Relaxed surfaces of Mg3AlCu2 (Fd-3m)

Miller indices refer to the conventional cell with roughly a = 11.8 Å. A slab's termination, or an adsorbate's site, needn't be the most stable one. Unless it was free, the lattice is the bulk crystal's, which may come from another functional.

A (111) slab (8 Al, 16 Cu and 24 Mg atoms), relaxed in r2SCAN with the first 17 atoms held:
48
Lattice="8.2493 0 0 -4.1247 7.1441 0 0 0 26.2959" pbc="T T F"
Mg 2.062 0.68 11.438
Mg -0.442 5.018 11.438
Mg 4.567 5.018 11.438
Al 2.062 3.572 11.919
Mg -0.442 2.126 12.4
Mg 4.567 2.126 12.4
Mg 2.062 6.464 12.4
Cu 2.062 2.017 13.896
Cu 0.716 4.349 13.896
Cu 3.409 4.349 13.896
Mg -2.062 4.083 14.084
Mg -3.683 6.889 14.084
Mg -0.442 6.889 14.084
Cu 6.187 1.191 14.48
Al 0 2.381 15.287
Al 4.125 2.381 15.287
Al 2.062 5.953 15.287
Mg -0.411 2.144 7.217
Mg 4.536 2.144 7.217
Mg 2.062 6.428 7.217
Cu -2.062 4.429 7.334
Cu -3.383 6.716 7.334
Cu -0.742 6.716 7.334
Cu 2.062 3.572 7.968
Al 2.062 1.228 8.482
Al 0.032 4.744 8.482
Al 4.093 4.744 8.482
Cu -2.062 5.953 9.425
Mg 4.598 0.273 9.727
Mg 7.776 0.273 9.727
Mg 6.187 3.026 9.727
Cu 0.691 2.781 9.976
Cu 3.433 2.781 9.976
Cu 2.062 5.155 9.976
Cu 2.062 3.572 16.084
Mg 2.062 0.68 16.505
Mg -0.443 5.018 16.505
Mg 4.567 5.018 16.505
Cu 4.864 0.427 16.7
Cu 7.51 0.427 16.7
Cu 6.187 2.718 16.7
Mg 0.424 2.626 18.172
Mg 3.701 2.626 18.172
Mg 2.062 5.464 18.172
Al 6.187 1.191 18.806
Mg -2.062 4.165 19.104
Mg -3.611 6.847 19.104
Mg -0.514 6.847 19.104

A (111) slab (8 Al, 16 Cu and 24 Mg atoms), relaxed in r2SCAN with the first 20 atoms held:
48
Lattice="8.2493 0 0 -4.1247 7.1441 0 0 0 27.3101" pbc="T T F"
Cu -2.062 5.953 11.335
Mg 4.567 0.255 11.731
Mg 7.807 0.255 11.731
Mg 6.187 3.062 11.731
Cu 0.716 2.795 11.919
Cu 3.409 2.795 11.919
Cu 2.062 5.127 11.919
Mg 2.062 0.68 13.415
Mg -0.442 5.018 13.415
Mg 4.567 5.018 13.415
Al 2.062 3.572 13.896
Mg -0.442 2.126 14.377
Mg 4.567 2.126 14.377
Mg 2.062 6.464 14.377
Cu 2.062 2.017 15.872
Cu 0.716 4.349 15.872
Cu 3.409 4.349 15.872
Mg -2.062 4.083 16.06
Mg -3.683 6.889 16.06
Mg -0.442 6.889 16.06
Al -2.062 5.953 7.228
Mg 2.062 1.653 7.668
Mg 0.401 4.531 7.668
Mg 3.724 4.531 7.668
Cu -2.062 4.373 9.14
Cu -3.431 6.744 9.14
Cu -0.694 6.744 9.14
Mg -0.467 2.112 9.293
Mg 4.592 2.112 9.293
Mg 2.062 6.493 9.293
Cu 2.062 3.572 9.724
Al 2.062 1.195 10.521
Al 0.004 4.76 10.521
Al 4.121 4.76 10.521
Cu 6.187 1.191 16.415
Al -0.014 2.373 17.26
Al 4.139 2.373 17.26
Al 2.062 5.97 17.26
Cu 2.062 3.572 18.023
Mg 2.062 0.634 18.522
Mg -0.482 5.041 18.522
Mg 4.607 5.041 18.522
Cu 4.888 0.44 18.654
Cu 7.486 0.44 18.654
Cu 6.187 2.691 18.654
Mg 0.336 2.575 20.052
Mg 3.789 2.575 20.052
Mg 2.062 5.565 20.052

A (100) slab (8 Al, 16 Cu and 24 Mg atoms), relaxed in r2SCAN with the first 19 atoms held:
48
Lattice="8.2493 0 0 0 8.2493 0 0 0 25.3611" pbc="T T F"
Cu 2.062 2.778 10.403
Cu 2.062 5.471 10.403
Al 0 4.125 10.91
Al 4.125 4.125 10.91
Cu 6.187 2.778 11.416
Cu 6.187 5.471 11.416
Mg 6.187 0 11.743
Mg 0.442 1.62 12.368
Mg 3.683 1.62 12.368
Mg 0.442 6.629 12.368
Mg 3.683 6.629 12.368
Mg 2.062 4.125 12.993
Cu 4.841 4.125 13.32
Cu 7.533 4.125 13.32
Al 6.187 2.062 13.826
Al 6.187 6.187 13.826
Cu 4.841 0 14.332
Cu 7.533 0 14.332
Mg 2.062 0 14.659
Mg 6.187 0 7.417
Cu 0.799 0 7.701
Cu 3.325 0 7.701
Al 2.062 2.112 7.846
Al 2.062 6.138 7.846
Cu 0.797 4.125 8.582
Cu 3.327 4.125 8.582
Mg 6.187 4.125 8.732
Mg 4.535 1.689 9.374
Mg 7.839 1.689 9.374
Mg 4.535 6.56 9.374
Mg 7.839 6.56 9.374
Mg 2.062 0 10.151
Mg 0.446 2.503 15.283
Mg 3.679 2.503 15.283
Mg 0.446 5.746 15.283
Mg 3.679 5.746 15.283
Mg 6.187 4.125 15.896
Cu 6.187 1.319 16.234
Cu 6.187 6.93 16.234
Al 0.015 0 16.833
Al 4.11 0 16.833
Cu 2.062 1.35 17.212
Cu 2.062 6.899 17.212
Mg 2.062 4.125 17.566
Mg 4.597 2.536 18.131
Mg 7.777 2.536 18.131
Mg 4.597 5.714 18.131
Mg 7.777 5.714 18.131

A (110) slab (12 Al, 24 Cu and 36 Mg atoms), relaxed in r2SCAN with the first 24 atoms held:
72
Lattice="8.2493 0 0 0 11.6663 0 0 0 25.3476" pbc="T T F"
Al 0 0 11.285
Al 4.125 0 11.285
Mg 2.062 2.083 11.285
Cu 4.841 2.41 11.285
Cu 7.533 2.41 11.285
Mg 6.187 5 11.285
Mg 2.062 6.666 11.285
Cu 0.716 9.256 11.285
Cu 3.409 9.256 11.285
Mg 6.187 9.583 11.285
Cu 6.187 0.506 12.631
Cu 2.062 11.16 12.631
Mg 0.442 4.375 12.905
Mg 3.683 4.375 12.905
Mg 4.567 7.291 12.905
Mg 7.807 7.291 12.905
Al 6.187 2.917 13.347
Al 2.062 8.75 13.347
Mg 0.442 1.458 13.789
Mg 3.683 1.458 13.789
Mg 4.567 10.208 13.789
Mg 7.807 10.208 13.789
Cu 6.187 5.327 14.063
Cu 2.062 6.339 14.063
Mg 2.062 3.76 7.026
Mg 6.187 7.906 7.026
Al 0 5.833 7.118
Al 4.125 5.833 7.118
Mg 6.187 1.012 7.204
Mg 2.062 10.654 7.204
Cu 4.819 3.502 7.319
Cu 7.555 3.502 7.319
Cu 0.694 8.164 7.319
Cu 3.43 8.164 7.319
Cu 6.187 5.343 8.513
Cu 2.062 6.323 8.513
Mg 0.481 1.449 8.723
Mg 3.644 1.449 8.723
Mg 4.606 10.218 8.723
Mg 7.768 10.218 8.723
Al 6.187 2.939 9.254
Al 2.062 8.727 9.254
Mg 0.485 4.393 9.667
Mg 3.639 4.393 9.667
Mg 4.61 7.274 9.667
Mg 7.764 7.274 9.667
Cu 6.187 0.514 9.961
Cu 2.062 11.152 9.961
Mg 6.187 0.839 15.381
Cu 4.852 3.396 15.432
Cu 7.522 3.396 15.432
Mg 2.062 3.705 15.405
Al 0 5.833 15.387
Al 4.125 5.833 15.387
Mg 6.187 7.961 15.405
Cu 0.728 8.27 15.432
Cu 3.397 8.27 15.432
Mg 2.062 10.827 15.381
Cu 6.187 5.297 16.783
Cu 2.062 6.37 16.783
Mg 0.46 1.454 17.148
Mg 3.665 1.454 17.148
Mg 4.584 10.212 17.148
Mg 7.79 10.212 17.148
Al 6.187 2.91 17.563
Al 2.062 8.757 17.563
Mg 0.439 4.401 17.821
Mg 3.686 4.401 17.821
Mg 4.563 7.265 17.821
Mg 7.811 7.265 17.821
Cu 6.187 0.551 17.921
Cu 2.062 11.115 17.921

A (331) slab (16 Al, 32 Cu and 48 Mg atoms), relaxed in r2SCAN with the first 41 atoms held:
96
Lattice="8.2493 0 0 4.1247 17.979 0 0 0 25.0812" pbc="T T F"
Mg 3.683 14.295 10.745
Mg 8.691 14.295 10.745
Mg 2.062 2.974 10.841
Cu 4.841 3.292 10.766
Cu 7.533 3.292 10.766
Mg 4.567 8.415 11.223
Mg 7.807 8.415 11.223
Al 4.125 0.946 11.319
Al 8.249 0.946 11.319
Al 10.312 9.936 11.319
Mg 4.567 11.457 11.414
Mg 7.807 11.457 11.414
Mg 10.312 16.897 11.796
Mg 3.683 5.576 11.892
Mg 8.691 5.576 11.892
Cu 4.841 16.579 11.871
Cu 7.533 16.579 11.871
Cu 6.187 1.748 12.513
Mg 6.187 14.059 12.466
Cu 2.062 7.754 12.568
Cu 2.062 0.762 12.745
Al 6.187 4.258 12.657
Cu 6.187 6.768 12.801
Mg 10.312 12.437 12.848
Mg 3.683 2.94 13.422
Mg 8.691 2.94 13.422
Cu 3.409 9.916 13.442
Cu 8.965 9.916 13.442
Mg 6.187 9.598 13.517
Mg 3.683 15.039 13.899
Mg 8.691 15.039 13.899
Al 4.125 7.57 13.995
Al 8.249 7.57 13.995
Al 6.187 16.56 13.995
Mg 4.567 0.101 14.091
Mg 7.807 0.101 14.091
Cu 4.841 5.224 14.548
Cu 7.533 5.224 14.548
Mg 2.062 5.542 14.473
Mg 4.567 12.2 14.568
Mg 7.807 12.2 14.568
Al 10.308 9.043 7.329
Cu 2.061 6.669 7.414
Mg 6.186 17.016 7.6
Cu 6.185 5.586 7.675
Cu 10.311 11.418 7.755
Mg 4.591 7.722 7.937
Mg 7.778 7.723 7.938
Mg 10.31 14.246 7.997
Cu 4.833 14.663 8.261
Cu 7.541 14.663 8.26
Mg 0.419 1.743 8.562
Mg 3.707 1.742 8.564
Al 6.185 3.343 8.57
Mg 3.657 4.845 8.626
Mg 8.715 4.847 8.629
Al 4.147 12.328 8.585
Al 8.223 12.328 8.579
Mg 6.187 10.246 9.065
Mg 8.755 16.916 9.149
Mg 11.869 16.916 9.15
Cu 3.466 9.956 9.215
Cu 8.905 9.957 9.216
Mg 2.063 7.434 9.839
Cu 6.186 13.05 9.768
Cu 6.187 1.178 9.862
Al 6.188 15.598 10.034
Cu 10.312 12.124 10.145
Cu 2.063 0.14 10.169
Mg 6.187 5.82 10.218
Mg 6.188 2.701 15.058
Cu 2.062 8.379 15.16
Al 10.312 10.904 15.293
Cu 6.185 14.403 15.265
Cu 6.187 7.314 15.452
Cu 10.312 13.43 15.508
Mg 2.062 1.018 15.618
Cu 4.817 16.498 16.055
Cu 7.557 16.499 16.056
Mg 4.614 9.564 16.166
Mg 7.759 9.566 16.167
Mg 10.311 16.149 16.325
Mg 3.682 3.63 16.6
Mg 8.696 3.63 16.6
Al 4.158 14.183 16.697
Al 8.213 14.185 16.699
Al 6.19 5.142 16.761
Mg 3.713 6.751 16.757
Mg 8.662 6.754 16.756
Cu 3.439 11.87 17.056
Cu 8.932 11.872 17.057
Mg 4.662 0.687 17.219
Mg 7.717 0.685 17.223
Mg 6.186 12.164 17.263
Cu 6.19 2.858 17.587
Mg 10.312 9.52 17.748

A (311) slab (12 Al, 24 Cu and 36 Mg atoms), relaxed in r2SCAN with the first 30 atoms held:
72
Lattice="8.2493 0 0 -4.1247 13.68 0 0 0 24.774" pbc="T T F"
Mg 2.062 0.355 10.552
Cu 2.062 10.951 10.579
Mg -0.442 2.087 10.678
Mg 4.567 2.087 10.678
Cu 0.716 4.759 10.884
Cu 3.409 4.759 10.884
Mg 6.187 4.619 11.18
Al 2.062 6.84 11.306
Mg -2.062 9.061 11.432
Cu 0.716 8.921 11.727
Cu 3.409 8.921 11.727
Mg -0.442 11.593 11.934
Mg 4.567 11.593 11.934
Cu 2.062 2.729 12.032
Mg 2.062 13.325 12.059
Mg -0.442 6.618 12.813
Mg 4.567 6.618 12.813
Cu 6.187 2.297 12.948
Al 0 3.731 13.064
Al 4.125 3.731 13.064
Al 2.062 10.571 13.064
Cu 2.062 5.165 13.181
Mg 0.442 0.844 13.316
Mg 3.683 0.844 13.316
Cu 6.187 4.733 14.096
Mg 2.062 7.817 14.07
Mg -0.442 9.549 14.195
Mg 4.567 9.549 14.195
Cu 0.716 12.22 14.402
Cu 3.409 12.22 14.402
Mg 0.335 8.414 7.218
Mg 3.788 8.414 7.218
Cu -0.816 10.931 7.507
Cu 4.939 10.932 7.507
Mg 2.062 10.842 7.558
Al -2.062 13.097 7.656
Mg 6.186 1.502 7.989
Cu 0.749 1.424 8.337
Cu 3.376 1.423 8.339
Mg -0.473 4.118 8.388
Mg 4.598 4.115 8.389
Mg 2.061 5.943 8.514
Cu -2.063 8.968 8.55
Mg 0.44 12.83 9.186
Mg 3.684 12.83 9.183
Al 2.063 3.163 9.456
Cu 2.061 8.535 9.491
Al -0.001 9.962 9.562
Al 4.126 9.961 9.561
Mg 4.599 7.026 9.75
Cu -2.062 11.446 9.726
Mg -0.475 7.026 9.751
Mg -2.063 12.098 14.634
Al 6.187 0.643 14.796
Mg 2.062 2.792 15.022
Cu -0.697 2.728 15.255
Cu 4.823 2.727 15.253
Mg 0.447 5.345 15.497
Mg 3.676 5.346 15.498
Mg -2.063 7.131 15.574
Cu 2.063 10.197 15.575
Mg 0.423 0.346 16.403
Mg 3.703 0.345 16.402
Cu -2.061 9.744 16.412
Al 6.184 4.388 16.569
Al 0.037 11.143 16.649
Al 4.088 11.143 16.649
Cu 2.063 12.64 16.571
Mg 0.451 8.314 16.772
Mg 3.673 8.313 16.771
Cu -2.062 12.111 17.275
Mg 6.188 1.694 17.399

A (211) slab (20 Al, 40 Cu and 60 Mg atoms), relaxed in r2SCAN with the first 46 atoms held:
120
Lattice="8.2493 0 0 0 20.2066 0 0 0 26.2269" pbc="T T F"
Mg 4.567 4.571 10.987
Mg 7.807 4.571 10.987
Mg 4.567 19.726 10.987
Mg 7.807 19.726 10.987
Cu 4.841 11.495 11.145
Cu 7.533 11.495 11.145
Cu 2.062 18.23 11.096
Mg 2.062 6.255 11.412
Mg 2.062 11.306 11.412
Al 2.062 3.368 11.923
Cu 6.187 9.296 11.923
Al 6.187 13.471 11.923
Cu 6.187 17.646 11.923
Mg 2.062 0.481 12.433
Mg 2.062 15.636 12.433
Cu 2.062 8.712 12.749
Cu 4.841 15.447 12.7
Cu 7.533 15.447 12.7
Mg 4.567 2.165 12.858
Mg 7.807 2.165 12.858
Mg 4.567 7.217 12.858
Mg 7.807 7.217 12.858
Al 0 10.103 13.113
Al 4.125 10.103 13.113
Mg 0.442 12.99 13.369
Mg 3.683 12.99 13.369
Mg 0.442 18.042 13.369
Mg 3.683 18.042 13.369
Cu 0.716 4.759 13.527
Cu 3.409 4.759 13.527
Cu 6.187 11.495 13.477
Mg 6.187 4.571 13.794
Mg 6.187 19.726 13.794
Cu 2.062 2.561 14.304
Al 2.062 6.736 14.304
Cu 2.062 10.91 14.304
Al 6.187 16.839 14.304
Mg 6.187 8.9 14.815
Mg 6.187 13.952 14.815
Cu 6.187 1.976 15.131
Cu 0.716 8.712 15.081
Cu 3.409 8.712 15.081
Mg 0.442 0.481 15.24
Mg 3.683 0.481 15.24
Mg 0.442 15.636 15.24
Mg 3.683 15.636 15.24
Al 6.187 6.791 7.289
Cu 6.187 2.465 7.504
Mg 2.062 8.747 7.751
Mg 2.062 13.859 7.877
Mg 4.461 0.461 7.961
Mg 7.913 0.461 7.961
Cu 4.814 8.632 8.093
Cu 7.56 8.632 8.093
Mg 4.508 15.736 8.143
Mg 7.866 15.736 8.143
Cu 2.062 2.057 8.244
Al 4.127 3.362 8.328
Al 8.247 3.362 8.328
Mg 0.47 6.222 8.533
Mg 3.654 6.222 8.533
Mg 0.48 11.274 8.567
Mg 3.645 11.274 8.567
Cu 6.187 4.761 8.68
Mg 6.187 18.113 8.928
Cu 0.723 18.205 8.855
Cu 3.402 18.205 8.855
Mg 6.187 13.074 9.019
Cu 2.062 4.211 9.527
Al 6.187 10.136 9.45
Cu 2.062 16.048 9.458
Al 2.062 20.165 9.463
Mg 6.187 2.097 10.106
Mg 6.187 7.173 10.144
Cu 0.715 1.958 10.37
Cu 3.41 1.958 10.37
Cu 6.187 15.463 10.421
Mg 0.439 8.91 10.503
Mg 3.686 8.91 10.503
Mg 0.445 13.933 10.476
Mg 3.68 13.933 10.476
Al 0.007 16.835 10.743
Al 4.118 16.835 10.743
Al 0.026 3.353 15.489
Al 4.098 3.353 15.489
Mg 4.57 11.304 15.705
Mg 7.804 11.304 15.705
Cu 2.062 4.752 15.847
Mg 4.569 6.276 15.762
Mg 7.805 6.276 15.762
Cu 4.819 18.242 15.853
Cu 7.555 18.242 15.853
Mg 2.062 18.11 16.117
Mg 2.062 13.049 16.213
Cu 6.187 4.198 16.545
Al 6.187 0.042 16.723
Cu 6.187 16.003 16.68
Al 2.062 10.044 16.761
Mg 2.062 7.152 17.201
Mg 2.062 2.083 17.29
Cu 4.846 2.009 17.432
Cu 7.528 2.009 17.432
Cu 2.062 15.502 17.467
Mg 4.624 8.93 17.656
Mg 7.75 8.93 17.656
Mg 4.556 14.006 17.743
Mg 7.818 14.006 17.743
Al 4.127 16.832 17.915
Al 8.247 16.832 17.915
Cu 6.187 18.151 17.956
Mg 0.433 4.506 18.123
Mg 3.692 4.506 18.123
Cu 0.692 11.561 18.05
Cu 3.433 11.561 18.05
Mg 0.342 19.733 18.254
Mg 3.782 19.733 18.254
Mg 6.187 11.51 18.44
Mg 6.187 6.31 18.46
Cu 2.062 17.736 18.729
Al 6.187 3.426 18.929
